Relaxed surfaces of AlGaCu6 (P4/mmm)

Miller indices refer to the conventional cell with roughly a = 3.6 Å, c = 7.3 Å. A slab's termination, or an adsorbate's site, needn't be the most stable one. Unless it was free, the lattice is the bulk crystal's, which may come from another functional.

A (112) slab with H added as an adsorbate (4 Al, 24 Cu, 4 Ga and 1 H atoms), relaxed in RPBE with the first 16 atoms held:
33
Lattice="5.2856 0 0 0 9.1295 0 0 0 20.6224" pbc="T T F"
Ga 2.643 3.037 5.638
Cu 1.337 0.732 5.847
Cu 3.948 0.732 5.847
Cu 0 3.043 5.827
Cu 0 7.595 5.828
Al 2.643 7.591 5.787
Cu 1.33 5.318 5.851
Cu 3.956 5.318 5.851
Ga 0 1.508 7.946
Al 0 6.071 7.949
Cu 2.643 1.509 8.014
Cu 1.341 3.799 7.996
Cu 3.945 3.799 7.996
Cu 2.643 6.059 8.019
Cu 1.335 8.333 7.996
Cu 3.951 8.333 7.996
Cu 1.316 2.26 10.14
Cu 3.969 2.26 10.14
Cu 0 4.547 10.102
Cu 1.315 6.817 10.142
Cu 3.97 6.817 10.142
Ga 2.643 9.101 10.132
Al 2.643 4.531 10.159
Cu 0 9.107 10.179
Cu 1.308 0.746 12.348
Cu 3.977 0.746 12.348
Al 0 3.011 12.325
Cu 2.643 3.049 12.293
Cu 1.319 5.294 12.266
Cu 3.966 5.294 12.266
Ga 0 7.53 12.43
Cu 2.643 7.584 12.374
H 2.643 0.015 13.21

A (112) slab with H added as an adsorbate (4 Al, 24 Cu, 4 Ga and 1 H atoms), relaxed in RPBE with the first 16 atoms held:
33
Lattice="5.2856 0 0 0 9.1295 0 0 0 20.6224" pbc="T T F"
Ga 2.643 3.037 5.638
Cu 1.337 0.732 5.847
Cu 3.948 0.732 5.847
Cu 0 3.043 5.827
Cu 0 7.595 5.828
Al 2.643 7.591 5.787
Cu 1.33 5.318 5.851
Cu 3.956 5.318 5.851
Ga 0 1.508 7.946
Al 0 6.071 7.949
Cu 2.643 1.509 8.014
Cu 1.341 3.799 7.996
Cu 3.945 3.799 7.996
Cu 2.643 6.059 8.019
Cu 1.335 8.333 7.996
Cu 3.951 8.333 7.996
Cu 1.315 2.269 10.113
Cu 3.971 2.269 10.113
Cu 0 4.55 10.084
Cu 1.301 6.799 10.122
Cu 3.984 6.799 10.122
Al 2.643 4.51 10.201
Cu 0 9.116 10.19
Ga 2.643 9.103 10.175
Al 0 3.037 12.284
Cu 1.315 5.277 12.279
Cu 3.97 5.277 12.279
Cu 2.643 7.528 12.271
Cu 1.299 0.743 12.351
Cu 3.986 0.743 12.351
Cu 2.643 3.001 12.379
Ga 0 7.558 12.483
H 2.643 1.419 13.214

A (112) slab with H added as an adsorbate (4 Al, 24 Cu, 4 Ga and 1 H atoms), relaxed in RPBE with the first 16 atoms held:
33
Lattice="5.2856 0 0 0 9.1295 0 0 0 20.6224" pbc="T T F"
Ga 2.643 3.037 5.638
Cu 1.337 0.732 5.847
Cu 3.948 0.732 5.847
Cu 0 3.043 5.827
Cu 0 7.595 5.828
Al 2.643 7.591 5.787
Cu 1.33 5.318 5.851
Cu 3.956 5.318 5.851
Ga 0 1.508 7.946
Al 0 6.071 7.949
Cu 2.643 1.509 8.014
Cu 1.341 3.799 7.996
Cu 3.945 3.799 7.996
Cu 2.643 6.059 8.019
Cu 1.335 8.333 7.996
Cu 3.951 8.333 7.996
Cu 1.322 2.283 10.143
Cu 3.964 2.283 10.143
Al 2.643 4.538 10.127
Cu 1.309 6.798 10.139
Cu 3.976 6.798 10.139
Cu 0 9.098 10.114
Cu 0 4.556 10.16
Ga 2.643 9.091 10.163
Cu 1.312 0.745 12.278
Cu 3.974 0.745 12.278
Al 0 2.98 12.309
Cu 1.315 5.28 12.323
Cu 3.97 5.28 12.323
Cu 2.643 7.595 12.292
Cu 2.643 3.013 12.362
Ga 0 7.561 12.465
H 2.643 4.563 13.208

A (112) slab with CH3 added as an adsorbate (4 Al, 1 C, 24 Cu, 4 Ga and 3 H atoms), relaxed in RPBE with the first 16 atoms held:
36
Lattice="5.2856 0 0 0 9.1295 0 0 0 20.6224" pbc="T T F"
Ga 2.643 3.037 5.638
Cu 1.337 0.732 5.847
Cu 3.948 0.732 5.847
Cu 0 3.043 5.827
Cu 0 7.595 5.828
Al 2.643 7.591 5.787
Cu 1.33 5.318 5.851
Cu 3.956 5.318 5.851
Ga 0 1.508 7.946
Al 0 6.071 7.949
Cu 2.643 1.509 8.014
Cu 1.341 3.799 7.996
Cu 3.945 3.799 7.996
Cu 2.643 6.059 8.019
Cu 1.335 8.333 7.996
Cu 3.951 8.333 7.996
Al 2.641 4.538 10.132
Cu 1.296 6.804 10.119
Cu 3.988 6.804 10.119
Ga 2.641 9.071 10.129
Cu 5.284 9.08 10.094
Cu 1.285 2.271 10.174
Cu 3.997 2.272 10.177
Cu 5.284 4.527 10.154
Cu 1.319 0.682 12.214
Cu 3.961 0.68 12.213
Cu 2.638 3.003 12.21
Cu 1.323 5.277 12.234
Cu 3.956 5.277 12.232
Cu 2.64 7.534 12.293
Ga 5.284 7.527 12.512
Al 5.283 2.994 12.737
C 5.272 2.836 14.769
H 5.167 1.792 15.096
H 0.925 3.242 15.175
H 4.432 3.419 15.174

A (112) slab with CH3 added as an adsorbate (4 Al, 1 C, 24 Cu, 4 Ga and 3 H atoms), relaxed in RPBE with the first 16 atoms held:
36
Lattice="5.2856 0 0 0 9.1295 0 0 0 20.6224" pbc="T T F"
Ga 2.643 3.037 5.638
Cu 1.337 0.732 5.847
Cu 3.948 0.732 5.847
Cu 0 3.043 5.827
Cu 0 7.595 5.828
Al 2.643 7.591 5.787
Cu 1.33 5.318 5.851
Cu 3.956 5.318 5.851
Ga 0 1.508 7.946
Al 0 6.071 7.949
Cu 2.643 1.509 8.014
Cu 1.341 3.799 7.996
Cu 3.945 3.799 7.996
Cu 2.643 6.059 8.019
Cu 1.335 8.333 7.996
Cu 3.951 8.333 7.996
Cu 1.319 2.258 10.142
Cu 3.967 2.258 10.143
Cu 0 4.549 10.092
Al 2.643 4.53 10.14
Cu 1.323 6.819 10.132
Cu 3.963 6.82 10.132
Ga 2.643 9.106 10.142
Cu 0 9.117 10.2
Cu 1.325 5.293 12.248
Cu 3.961 5.293 12.248
Al 0 3.016 12.295
Cu 2.643 3.064 12.268
Ga 0.001 7.506 12.338
Cu 1.338 0.744 12.357
Cu 3.947 0.743 12.359
Cu 2.643 7.616 12.379
C 2.643 0.026 14.104
H 1.76 0.543 14.518
H 3.527 0.542 14.518
H 2.643 8.138 14.534

A (112) slab with CH3 added as an adsorbate (4 Al, 1 C, 24 Cu, 4 Ga and 3 H atoms), relaxed in RPBE with the first 16 atoms held:
36
Lattice="5.2856 0 0 0 9.1295 0 0 0 20.6224" pbc="T T F"
Ga 2.643 3.037 5.638
Cu 1.337 0.732 5.847
Cu 3.948 0.732 5.847
Cu 0 3.043 5.827
Cu 0 7.595 5.828
Al 2.643 7.591 5.787
Cu 1.33 5.318 5.851
Cu 3.956 5.318 5.851
Ga 0 1.508 7.946
Al 0 6.071 7.949
Cu 2.643 1.509 8.014
Cu 1.341 3.799 7.996
Cu 3.945 3.799 7.996
Cu 2.643 6.059 8.019
Cu 1.335 8.333 7.996
Cu 3.951 8.333 7.996
Cu 1.323 2.264 10.113
Cu 3.963 2.264 10.113
Cu 0 4.56 10.064
Cu 1.299 6.8 10.107
Cu 3.986 6.8 10.107
Al 2.643 4.51 10.197
Ga 2.643 9.104 10.175
Cu 0 9.128 10.259
Al 0 3.045 12.209
Cu 2.643 7.498 12.232
Cu 2.642 3.017 12.331
Cu 1.311 5.277 12.271
Cu 3.974 5.277 12.271
Cu 1.348 0.756 12.389
Cu 3.937 0.756 12.389
Ga 0 7.531 12.447
C 2.642 1.271 14.145
H 2.643 2.308 14.519
H 1.762 0.767 14.58
H 3.523 0.767 14.58

A (112) slab (4 Al, 24 Cu and 4 Ga atoms), relaxed in RPBE with the first 16 atoms held:
32
Lattice="5.2856 0 0 0 9.1295 0 0 0 20.6224" pbc="T T F"
Ga 2.643 3.037 5.638
Cu 1.337 0.732 5.847
Cu 3.948 0.732 5.847
Cu 0 3.043 5.827
Cu 0 7.595 5.828
Al 2.643 7.591 5.787
Cu 1.33 5.318 5.851
Cu 3.956 5.318 5.851
Ga 0 1.508 7.946
Al 0 6.071 7.949
Cu 2.643 1.509 8.014
Cu 1.341 3.799 7.996
Cu 3.945 3.799 7.996
Cu 2.643 6.059 8.019
Cu 1.335 8.333 7.996
Cu 3.951 8.333 7.996
Cu 1.31 2.27 10.132
Cu 3.976 2.27 10.132
Cu 0 4.546 10.106
Cu 1.302 6.803 10.13
Cu 3.983 6.803 10.13
Cu 0 9.097 10.112
Al 2.643 4.532 10.173
Ga 2.643 9.095 10.184
Cu 1.307 0.738 12.286
Cu 3.978 0.738 12.286
Al 0 3.008 12.337
Cu 2.642 3.008 12.307
Cu 1.316 5.281 12.278
Cu 3.969 5.281 12.278
Cu 2.642 7.56 12.307
Ga 0 7.562 12.478
